Relaxed structures from a DFT study of rock-salt MgO; (001) film clamped to the lattice of TiN

They can include metastable forms, forms that only their symmetry keeps from distorting, and reference structures, such as a clean host or a free molecule. Many lattices were held, and may come from another functional. Learned potentials proposed many of the starting structures, and made any amorphous part.

A crystal, started in the rock salt structure (MgO), relaxed in PBEsol while clamped as a (001) film:
{"group": "I4/mmm", "cell": {"a": 2.972, "c": 4.215}, "sites": [["Mg", "2a", 0, 0, 0], ["O", "2b", 0, 0, 0.5]]}

A crystal, started in the rock salt structure (MgO), relaxed in r2SCAN+rVV10 while clamped as a (001) film:
{"group": "I4/mmm", "cell": {"a": 2.987, "c": 4.166}, "sites": [["Mg", "2a", 0, 0, 0], ["O", "2b", 0, 0, 0.5]]}

A crystal, started in the rock salt structure (MgO), relaxed in LDA while clamped as a (001) film:
{"group": "I4/mmm", "cell": {"a": 2.951, "c": 4.155}, "sites": [["Mg", "2a", 0, 0, 0], ["O", "2b", 0, 0, 0.5]]}
